Relaxed structures from a DFT study of N at the Σ9 (221)[1-10] symmetric tilt grain boundary in bcc Mo

They can include metastable forms and reference structures, such as a clean host or a free molecule. Learned potentials proposed many of the starting structures, and made any amorphous part.

A bicrystal and its third vector (Mo144N), relaxed in r2SCAN:
145
Lattice="6.6838 6.6838 0.0005 -6.6838 6.6838 0.0006 -0.0002 0.0022 25.7529" pbc="T T T"
Mo -2.228 5.875 0.522
Mo 2.227 5.868 0.524
Mo 0 12.552 0.524
Mo -0.002 4.354 0.551
Mo -2.228 11.036 0.551
Mo 2.229 11.038 0.552
Mo -2.228 2.846 0.966
Mo 2.227 2.845 0.962
Mo 0 9.528 0.962
Mo 0.002 1.431 1.78
Mo -2.228 8.117 1.784
Mo 2.225 8.114 1.781
Mo -4.456 6.61 2.279
Mo -0.001 6.61 2.279
Mo 4.455 6.61 2.275
Mo -2.228 5.037 2.833
Mo 2.228 5.036 2.834
Mo -0.001 11.72 2.834
Mo -0.003 3.591 3.249
Mo -2.228 10.277 3.248
Mo 2.23 10.274 3.25
Mo -4.457 8.792 3.806
Mo 0.001 8.792 3.805
Mo 4.455 8.794 3.804
Mo -0.003 0.64 4.366
Mo -2.228 7.325 4.366
Mo 2.23 7.324 4.367
Mo -4.457 5.819 4.875
Mo 0 5.819 4.875
Mo 4.455 5.821 4.873
Mo -2.228 4.336 5.39
Mo 2.226 4.33 5.385
Mo 0.001 11.014 5.385
Mo -0.002 2.848 5.92
Mo -2.228 9.524 5.917
Mo 2.229 9.532 5.921
Mo -4.458 8.044 6.44
Mo 0.001 8.044 6.44
Mo 4.455 8.054 6.436
Mo -2.228 6.546 6.977
Mo 2.227 6.554 6.972
Mo 0 13.237 6.972
Mo -4.46 5.072 7.504
Mo 0.004 5.072 7.504
Mo 4.455 5.076 7.481
Mo -2.228 3.587 8.027
Mo 2.231 3.578 8.01
Mo -0.004 10.262 8.01
Mo -0.006 2.105 8.531
Mo -2.228 8.774 8.519
Mo 2.233 8.789 8.531
Mo -4.46 7.276 9.078
Mo 0.003 7.276 9.077
Mo 4.455 7.292 9.063
Mo -2.228 5.822 9.609
Mo 2.23 5.822 9.597
Mo -0.003 12.506 9.597
Mo -2.228 10.987 10.114
Mo 0.027 4.349 10.199
Mo 2.2 11.033 10.2
Mo 2.204 2.789 10.602
Mo -2.228 2.891 10.625
Mo 0.023 9.473 10.603
Mo -2.228 8.074 11.038
Mo 0.025 1.448 11.053
Mo 2.202 8.132 11.053
Mo -4.486 6.444 11.83
Mo 0.029 6.444 11.83
Mo 4.455 6.743 11.76
N 4.455 4.757 12.119
Mo 2.375 4.901 12.113
Mo -2.229 5.025 12.102
Mo -0.148 11.585 12.113
Mo -0.023 0.815 13.392
Mo -2.229 7.509 13.392
Mo 2.25 7.499 13.393
Mo 2.219 2.305 13.452
Mo -2.229 2.368 13.467
Mo 0.007 8.989 13.452
Mo -0.006 3.861 13.852
Mo 2.232 10.545 13.852
Mo -2.229 10.55 13.961
Mo -2.229 5.269 14.676
Mo 2.191 5.283 14.692
Mo 0.036 11.966 14.693
Mo -4.452 6.775 15.177
Mo -0.006 6.775 15.176
Mo 4.455 6.782 15.188
Mo -0.003 1.654 15.718
Mo -2.229 8.321 15.741
Mo 2.229 8.338 15.718
Mo -2.229 3.109 16.149
Mo 2.217 3.097 16.153
Mo 0.009 9.78 16.153
Mo -4.451 4.581 16.708
Mo -0.006 4.581 16.708
Mo 4.455 4.581 16.707
Mo -2.229 6.054 17.265
Mo 2.223 6.052 17.271
Mo 0.003 12.736 17.271
Mo -4.46 7.555 17.779
Mo 0.003 7.555 17.778
Mo 4.455 7.551 17.774
Mo -0.002 2.357 18.288
Mo -2.229 9.042 18.291
Mo 2.228 9.041 18.288
Mo -2.229 3.839 18.82
Mo 2.226 3.843 18.819
Mo 0.001 10.527 18.819
Mo -4.454 5.325 19.34
Mo -0.003 5.325 19.34
Mo 4.455 5.326 19.341
Mo -0.002 0.133 19.876
Mo -2.229 6.816 19.876
Mo 2.228 6.817 19.877
Mo -4.456 8.296 20.4
Mo -0.001 8.296 20.399
Mo 4.455 8.298 20.399
Mo 0 3.107 20.913
Mo -2.229 9.79 20.915
Mo 2.227 9.791 20.913
Mo -2.229 4.582 21.432
Mo 2.225 4.582 21.43
Mo 0.001 11.266 21.43
Mo -4.456 6.079 21.981
Mo -0.001 6.079 21.981
Mo 4.455 6.079 21.98
Mo 0 0.871 22.491
Mo -2.229 7.553 22.493
Mo 2.227 7.555 22.491
Mo 2.226 2.35 23.058
Mo -2.229 2.351 23.053
Mo 0.001 9.034 23.058
Mo -0.001 3.834 23.539
Mo -2.229 10.517 23.534
Mo 2.227 10.518 23.539
Mo -2.229 5.26 23.946
Mo 2.229 5.259 23.946
Mo -0.003 11.943 23.946
Mo -4.459 6.884 24.672
Mo 0.002 6.884 24.672
Mo 4.455 6.878 24.665
Mo -0.005 1.671 24.964
Mo -2.229 8.356 24.966
Mo 2.231 8.354 24.965

A bicrystal and its third vector (Mo48N), relaxed in r2SCAN:
49
Lattice="4.4559 0 0.0001 2.2279 6.6838 0.0007 0.0006 0.0027 25.8732" pbc="T T T"
Mo 4.456 4.347 0.545
Mo 2.228 5.867 0.519
Mo 2.228 2.843 0.966
Mo 4.457 1.431 1.777
Mo 4.456 6.607 2.268
Mo 2.228 5.04 2.833
Mo 4.456 3.594 3.245
Mo 2.229 2.111 3.8
Mo 4.456 0.641 4.361
Mo 4.456 5.822 4.869
Mo 2.229 4.332 5.377
Mo 4.456 2.849 5.918
Mo 2.229 1.363 6.432
Mo 2.229 6.553 6.968
Mo 4.456 5.074 7.492
Mo 2.229 3.588 8.008
Mo 4.456 2.095 8.519
Mo 2.229 0.588 9.062
Mo 2.229 5.842 9.623
Mo 4.457 4.326 10.18
Mo 2.229 2.772 10.547
Mo 4.457 1.44 11.068
Mo 2.229 0.004 11.869
N 4.457 4.722 12.175
Mo 2.229 4.831 12.182
Mo 4.457 0.825 13.447
Mo 2.229 2.305 13.586
Mo 4.457 3.903 14.026
Mo 2.228 5.302 14.823
Mo 2.229 0.11 15.286
Mo 4.456 1.638 15.829
Mo 2.229 3.104 16.267
Mo 4.456 4.581 16.831
Mo 2.229 6.063 17.388
Mo 2.229 0.87 17.893
Mo 4.456 2.36 18.401
Mo 2.229 3.838 18.937
Mo 4.456 5.324 19.455
Mo 4.456 0.13 19.99
Mo 2.229 1.611 20.514
Mo 4.456 3.103 21.028
Mo 2.229 4.579 21.545
Mo 4.457 6.074 22.099
Mo 4.457 0.867 22.605
Mo 2.229 2.346 23.173
Mo 4.456 3.83 23.65
Mo 2.229 5.257 24.063
Mo 2.229 0.194 24.785
Mo 4.456 1.672 25.082
